Relaxed structures from a DFT study of In on Hf's site near the interface of amorphous HfO2 on amorphous InGaZn4O7

They can include metastable forms and reference structures, such as a clean host or a free molecule. Learned potentials proposed many of the starting structures, and made any amorphous part.

A periodic cell (Ga22Hf79In23O314Zn88, net moment 1 μB), relaxed in HSE06:
526
Lattice="11 11 0 -11 11 0 0 0 26.5684" pbc="T T T"
O -6.611 8.617 0.125
O 4.386 8.618 0.131
O -0.053 7.108 0.544
O -0.052 18.116 0.544
O 2.943 6.483 0.651
O 2.944 17.488 0.653
In 1.467 2.504 0.837
O -4.224 8.968 0.902
O 6.778 8.965 0.9
O -1.282 9.493 0.88
In 1.472 13.511 0.85
O -1.282 20.498 0.861
Zn 0.173 21.779 1.04
Zn -3.659 7.1 1.102
Zn 0.164 10.782 1.054
Zn -3.659 18.095 1.097
O -4.834 5.545 1.319
O -4.834 16.54 1.317
Zn -8.145 8.379 1.419
Zn 2.856 8.372 1.429
Zn -5.099 12.785 1.408
Zn 5.906 12.788 1.412
O 1.289 4.467 1.457
O 1.858 9.963 1.523
O -5.85 10.975 1.506
O 5.16 10.975 1.51
O 1.297 15.473 1.467
O -9.148 9.961 1.555
In -3.011 10.505 1.56
In 7.988 10.507 1.552
O -0.13 1.579 2.014
Zn 4.417 6.03 1.958
O -0.128 12.581 2.024
Zn 4.416 17.031 1.957
Zn -0.826 7.915 2.177
Zn -7.682 11.07 2.181
Zn 3.323 11.069 2.17
Zn -0.827 18.922 2.173
O -3.176 12.423 2.288
O 7.825 12.424 2.285
Zn -5.458 9.161 2.48
Zn 5.541 9.154 2.48
O -8.377 12.876 2.471
O 2.629 12.873 2.476
O -5.594 14.214 2.588
O 5.408 14.22 2.591
O -2.104 4.115 2.689
Zn -4.083 4.368 2.701
O -2.104 15.112 2.689
Zn -4.084 15.363 2.699
Ga -1.693 2.354 2.758
O -2.566 7.233 2.78
Ga -1.694 13.352 2.764
O -2.564 18.233 2.775
O -6.757 7.82 2.857
O 4.24 7.814 2.865
Zn 1.478 5.167 3.204
Zn 1.484 16.176 3.212
O 3.459 5.428 3.612
O -3.949 9.952 3.568
O 7.054 9.95 3.563
O 3.463 16.436 3.618
Zn 0.99 1.849 3.719
O 0.12 6.499 3.66
Zn 0.993 12.851 3.722
In -7.259 14.215 3.729
In 3.744 14.215 3.733
O 0.118 17.499 3.664
O -0.733 9.162 3.922
O -0.737 20.163 3.915
O -7.014 10.585 4.028
O 3.989 10.583 4.022
In -1.95 5.694 4.124
In -1.952 16.694 4.12
O 1.734 3.532 4.439
Zn 8.211 8.647 4.392
Zn -2.784 8.652 4.403
Zn -5.213 11.227 4.394
Zn 5.79 11.22 4.394
O 1.739 14.535 4.438
O -1.033 1.877 4.497
O -1.033 12.875 4.502
O -3.904 4.878 4.625
Ga 3.646 7.067 4.575
O 2.198 8.344 4.603
O -3.907 15.878 4.621
Ga 3.658 18.083 4.56
O 2.198 19.342 4.607
Zn -0.855 10.936 4.72
Zn 10.139 10.937 4.716
Ga 0.409 7.942 4.776
Ga 0.406 18.945 4.773
O -5.984 13.082 5.042
O 5.021 13.078 5.042
O -9.727 11.302 5.108
O 1.281 11.304 5.102
Ga -8.265 10.032 5.181
Ga 2.74 10.03 5.177
Zn -4.634 14.37 5.495
Zn 6.366 14.37 5.496
O -2.711 7.186 5.667
O -5.941 7.395 5.698
O 5.055 7.395 5.7
O -2.721 18.188 5.662
Zn 1.052 4.673 5.927
O -0.95 4.953 5.859
Zn 1.043 15.677 5.921
O -0.959 15.954 5.86
Zn -1.428 3.057 6.095
Zn -4.466 6.148 6.083
O -2.088 10.431 6.119
O 8.915 10.441 6.125
Zn -1.43 14.057 6.096
Zn -4.474 17.146 6.08
O 2.366 6.074 6.305
O 2.349 17.068 6.326
O -4.981 10.864 6.386
O 6.023 10.855 6.387
O 0.083 7.928 6.577
O 0.07 18.935 6.573
Ga 1.187 1.34 6.666
Zn -5.63 8.995 6.749
Ga 1.194 12.343 6.657
O -3.228 13.428 6.741
O 7.774 13.428 6.747
Zn 5.362 8.987 6.764
Zn -6.327 12.32 6.775
Zn 4.68 12.308 6.772
O 0.459 2.981 6.942
O -7.689 9.507 6.887
O 3.31 9.513 6.889
Ga -3.306 11.519 6.941
O 0.464 13.983 6.93
O -5.634 15.519 6.894
O 5.368 15.52 6.9
Ga 7.692 11.518 6.953
In -1.524 6.559 7.321
In -1.538 17.565 7.316
Zn -0.809 9.565 7.358
O -8.143 12.128 7.411
O 2.861 12.133 7.411
Zn -0.815 20.57 7.361
Zn 3.71 5.297 7.498
Zn 3.711 16.297 7.493
Zn 1.994 7.645 7.565
Zn 1.979 18.632 7.565
O 0.138 0.281 7.747
O 0.136 11.283 7.726
O -3.352 5.523 7.986
O -3.364 16.538 7.994
O -4.638 8.344 8.348
O 6.34 8.35 8.371
In -4.415 14.672 8.427
In 6.592 14.661 8.425
Ga -8.324 10.448 8.471
Ga 2.675 10.459 8.476
O -5.756 13.034 8.513
O 5.254 13.025 8.508
Zn 0.647 3.877 8.744
O -0.333 5.553 8.746
O -1.601 8.391 8.744
O -3.291 11.268 8.749
Zn 0.652 14.892 8.722
O -0.325 16.573 8.733
O -1.61 19.394 8.746
O 1.481 9.082 8.847
O 7.715 11.267 8.762
O 1.482 20.066 8.846
O 2.615 4.145 8.908
O 3.506 6.895 8.866
O 2.618 15.143 8.913
O 3.511 17.887 8.873
Zn -7.673 13.356 9.233
Zn 3.334 13.354 9.214
Zn -6.345 8.35 9.444
Ga 0.278 0.912 9.478
Zn 4.633 8.359 9.492
Ga 0.261 11.922 9.456
In -4.231 6.452 9.606
O -6.775 10.248 9.576
O 4.205 10.26 9.604
Zn -5.226 11.528 9.586
Zn 5.757 11.539 9.624
In -4.263 17.465 9.615
In -3.284 9.347 9.793
In 7.7 9.344 9.805
O -8.92 11.754 9.841
O 2.062 11.777 9.837
O -0.287 13.594 9.824
O -0.254 2.579 9.882
O -5.642 15.901 10.023
O 5.373 15.9 10.034
In -0.066 8.939 10.276
In -0.074 19.925 10.266
O -0.875 10.872 10.387
O 10.152 10.861 10.417
Zn -2.737 12.365 10.441
Zn 8.277 12.372 10.435
O -3.624 14.131 10.402
O 7.384 14.133 10.404
In 3.311 5.506 10.457
Ga -0.711 5.913 10.483
In 3.329 16.496 10.456
Ga -0.734 16.915 10.463
O -4.911 7.977 10.84
O -2.56 6.115 10.895
O 6.078 7.995 10.871
O -2.577 17.119 10.884
O 0.528 7.134 11.05
O -4.081 10.987 11.09
O 6.931 10.996 11.102
O -6.942 13.104 11.072
O 4.082 13.11 11.05
O 0.506 18.126 11.075
Zn -5.427 14.349 11.356
Zn 5.588 14.361 11.37
O -2.068 8.866 11.483
In -7.605 10.993 11.517
In 3.329 11.002 11.539
O -2.073 19.86 11.487
Zn -2.553 4.263 11.649
O -0.558 4.551 11.734
Zn -2.585 15.274 11.653
O -0.582 15.565 11.723
Zn -0.221 13.642 11.78
Zn -0.196 2.618 11.857
O -9.34 9.794 11.897
O 1.597 9.836 11.936
O 3.708 6.947 12.037
O 2.311 4.593 12.077
Zn 2.05 7.979 12.139
O 2.3 15.632 12.089
O 3.727 17.903 12.077
Zn 2.072 18.936 12.117
Zn -1.586 10.621 12.234
Zn 9.371 10.617 12.237
O -1.904 12.613 12.293
O 9.087 12.612 12.302
Zn 2.76 13.7 12.409
Ga -5.819 7.96 12.521
O -6.264 9.729 12.542
Zn -8.255 13.642 12.493
Zn -2.717 18.383 12.546
Zn -2.716 7.396 12.55
Ga 5.16 7.971 12.58
O 4.717 9.763 12.564
Zn -4.64 10.798 12.946
Zn 6.358 10.815 12.944
O 1.036 12.861 12.987
O 1.018 1.761 13.096
Zn 0.623 5.43 13.088
O -5.807 15.033 13.143
Zn 0.547 16.495 13.072
O 5.156 15.037 13.169
O 6.529 7.043 13.44
O -4.497 7.056 13.446
Zn -9.95 10.813 13.522
O -7.22 11.916 13.468
O 3.746 11.97 13.463
O -2.813 4.112 13.572
Zn 3.515 5.086 13.604
O -2.803 15.117 13.583
Zn 3.492 16.136 13.632
Zn 1.03 10.897 13.694
O 1.373 7.169 13.752
O -4.438 12.624 13.776
O 6.553 12.638 13.798
O 1.386 18.203 13.769
O -1.5 6.701 13.908
O -0.806 10 13.88
Ga -2.719 13.283 13.86
Ga 8.285 13.286 13.874
O -1.439 17.68 13.877
O -0.793 21.012 13.874
Zn -4.504 5.098 14.006
Zn -4.507 16.089 14.032
Zn -0.276 8.137 14.321
O -3.833 9.607 14.29
O 7.165 9.618 14.282
Zn -0.281 19.159 14.339
O 3.043 3.23 14.405
O 2.969 14.238 14.406
O -0.041 4.356 14.642
Zn 4.08 10.307 14.619
O -0.046 15.308 14.642
O 4.521 8.274 14.714
Zn -6.96 10.326 14.67
Hf -6.162 13.274 14.691
Hf 4.819 13.267 14.688
O -6.547 8.323 14.762
O 2.178 9.786 14.893
O -8.938 9.941 14.98
Hf 1.152 13.729 14.997
In 1.154 2.761 15.096
O -1.696 12.548 15.193
O 9.301 12.504 15.19
Hf -1.698 5.274 15.349
O 3.168 5.854 15.362
Hf 2.559 7.778 15.379
Hf -2.262 10.35 15.382
Hf 8.723 10.363 15.373
Hf -1.709 16.279 15.35
O 3.082 16.827 15.449
Hf 2.567 18.766 15.401
Hf -4.486 7.878 15.53
Hf 6.497 7.871 15.526
O -3.733 5.918 15.628
O 0.965 11.905 15.621
O -3.709 16.936 15.64
O 4.778 11.728 16.031
O -5.782 14.839 15.994
O 5.105 14.817 16.03
O 0.636 7.964 16.144
O -2.547 8.379 16.132
O -6.232 11.751 16.055
O -2.533 19.373 16.107
O -2.789 3.775 16.238
O 0.636 19.017 16.166
O -2.771 14.793 16.258
O 0.937 1.215 16.442
O -0.754 10.018 16.622
O -3.464 11.488 16.556
O 7.538 11.47 16.582
O -0.766 21.034 16.617
O 1.846 14.354 16.817
O 1.945 3.544 16.939
Hf -9.746 10.228 16.923
Hf 1.301 10.308 16.874
Hf 3.495 4.778 17.05
O -5.634 6.585 17.008
O 5.347 6.564 17.007
O -5.13 9.125 17.011
O 5.874 9.111 17.019
O -1.194 6.05 17.148
Hf 3.393 15.681 17.136
O -1.159 17.053 17.128
O -8.112 8.781 17.186
O 2.894 8.787 17.174
Hf -2.256 13.084 17.231
Hf 8.74 13.078 17.234
Hf -4.396 4.721 17.374
Hf -4.368 15.721 17.393
Hf -0.901 8.053 17.466
Hf -0.947 19.052 17.46
Hf -5.15 11.094 17.68
Hf 5.837 11.088 17.687
O -0.736 3.534 18.061
O 1.946 11.721 18.086
O -0.743 14.53 18.077
Hf -6.522 7.945 18.182
Hf 4.457 7.945 18.186
O -8.886 11.639 18.203
O 2.994 6.251 18.349
O -0.845 12.046 18.302
O -3.743 13.876 18.337
O 7.239 13.853 18.324
O -0.902 1.048 18.371
Hf 0.909 2.37 18.4
O 2.983 17.25 18.352
Hf 0.912 13.324 18.521
O -6.103 15.257 18.486
O 4.882 15.267 18.495
O 0.331 9.402 18.64
O 0.325 20.38 18.643
O -3.334 5.816 18.751
O -3.301 16.848 18.755
O -2.247 8.671 18.927
O -2.256 19.67 18.928
O -6.266 9.892 18.968
O 4.706 9.892 18.963
O -3.508 11.298 19.014
O 7.45 11.275 19.052
Hf -1.456 5.126 19.196
O -5.904 12.499 19.222
O 5.074 12.495 19.219
O 2.314 14.814 19.225
Hf -1.437 16.109 19.213
O 0.292 6.86 19.339
O 2.263 3.763 19.38
O 0.299 17.861 19.369
Hf -1.647 10.615 19.572
Hf 9.319 10.621 19.597
O -5.379 7.438 19.836
O 5.622 7.43 19.829
Hf 1.837 5.666 20.101
Hf -6.835 14.241 20.079
Hf 4.176 14.229 20.09
Hf 1.844 16.677 20.11
Hf -3.349 7.697 20.299
Hf 7.648 7.676 20.297
Hf -3.806 12.991 20.325
Hf 7.188 12.987 20.34
O -2.352 3.618 20.362
Hf 1.052 8.762 20.374
O -2.357 14.644 20.389
Hf 1.047 19.752 20.39
O 0.614 1.97 20.456
O -8.627 10.328 20.496
O 0.62 13.001 20.52
O 2.377 10.311 20.572
Hf -6.645 10.973 20.562
Hf 4.334 10.966 20.563
O -0.08 4.684 20.737
O 2.728 7.58 20.651
O -0.06 15.67 20.746
O 2.729 18.575 20.668
O -2.026 12.128 20.845
O -2.033 6.401 20.931
O 8.95 12.111 20.895
O -2.024 17.401 20.947
O -0.139 10.337 21.054
O -5.117 14.412 21.114
O 5.881 14.424 21.108
O -0.146 21.323 21.053
O 3.603 5.053 21.197
O -7.665 12.657 21.185
O 3.316 12.666 21.181
O 3.563 15.994 21.203
O -2.659 9.516 21.289
O 8.323 9.502 21.297
O -4.843 11.512 21.431
O 6.127 11.517 21.448
Hf -0.964 2.727 21.528
Hf -0.997 13.735 21.576
Hf -6.317 7.385 21.678
Hf 4.673 7.35 21.662
Hf -9.432 11.722 21.795
Hf 1.567 11.714 21.838
O -6.303 9.447 21.897
O 4.696 9.426 21.883
O -0.059 7.978 22.064
O -0.062 18.979 22.076
O -4.301 7.989 22.16
O 6.69 7.968 22.159
O 1.393 5.932 22.313
O 1.391 16.933 22.327
Hf -0.789 5.88 22.46
Hf -0.789 16.888 22.48
O -5.26 5.892 22.648
O 5.741 5.875 22.666
Hf -4.415 10.039 22.721
Hf 6.563 10.025 22.717
O -3.155 13.525 22.668
O 7.798 13.522 22.671
Hf -1.123 9.853 22.848
Hf 9.85 9.85 22.838
O -0.152 1.167 22.917
O -0.167 12.158 22.946
O 1.742 3.28 22.959
O -9.34 9.713 22.96
O 1.605 9.723 23.004
O 1.729 14.259 22.978
Hf -4.465 15.059 22.969
Hf 6.524 15.069 22.978
Hf 2.967 4.7 23.139
O -0.71 3.924 23.174
O -0.709 14.936 23.204
Hf 2.947 15.684 23.152
O -2.73 5.484 23.436
O 3.556 7.26 23.361
Hf 1.529 7.707 23.449
O -2.731 16.481 23.443
O 3.557 18.26 23.365
Hf 1.53 18.713 23.455
O -2.724 10.876 23.563
O 8.259 10.868 23.563
O -6.384 14.482 23.631
O 4.611 14.485 23.639
O -2.172 8.263 23.786
O -8.651 12.004 23.755
O 2.356 11.989 23.778
O -2.181 19.26 23.787
Hf -3.896 7.074 24.095
Hf -3.906 18.067 24.095
O -5.276 11.589 24.229
O 5.709 11.583 24.24
Hf 0.539 2.473 24.464
O -0.04 6.72 24.472
O -4.953 8.887 24.5
O 6.036 8.88 24.5
Hf 0.531 13.469 24.493
O -0.044 17.718 24.478
Hf -3.249 12.502 24.648
Hf 7.745 12.505 24.635
O -0.23 9.667 24.742
O -0.208 20.648 24.7
Hf -6.953 12.883 24.841
Zn -1.867 4.126 24.878
O 2.461 5.67 24.867
Hf 4.049 12.88 24.854
Zn -1.873 15.134 24.898
O 2.456 16.673 24.873
Hf -9.164 10.439 24.952
Hf 1.828 10.432 24.99
O -3.83 14.567 24.965
O 7.174 14.576 24.969
O -1.463 2.09 25.079
O -1.467 13.096 25.108
O -5.41 6.12 25.256
O 5.587 6.12 25.266
O 2.146 8.415 25.265
O 2.153 19.425 25.264
Hf -7.1 7.162 25.467
Hf 3.899 7.166 25.469
O 2.386 2.894 25.588
Hf -1.152 8.089 25.638
O 2.386 13.898 25.597
Hf -1.155 19.092 25.634
O -0.019 4.104 25.719
O -7.347 11.017 25.731
O -0.023 15.105 25.741
O 3.65 11.022 25.757
O -2.813 6.996 25.906
O -2.808 17.989 25.905
O 0.817 0.866 26.032
Hf -5.45 10.184 26.055
Hf 5.55 10.184 26.057
O 0.812 11.876 26.05
O -3.729 11.389 26.313
O 7.271 11.39 26.308
Zn -5.107 15.396 26.257
Zn 5.9 15.4 26.26
Hf 1.084 5.633 26.394
O -5.906 13.597 26.366
O 5.098 13.603 26.373
Hf 1.083 16.637 26.403
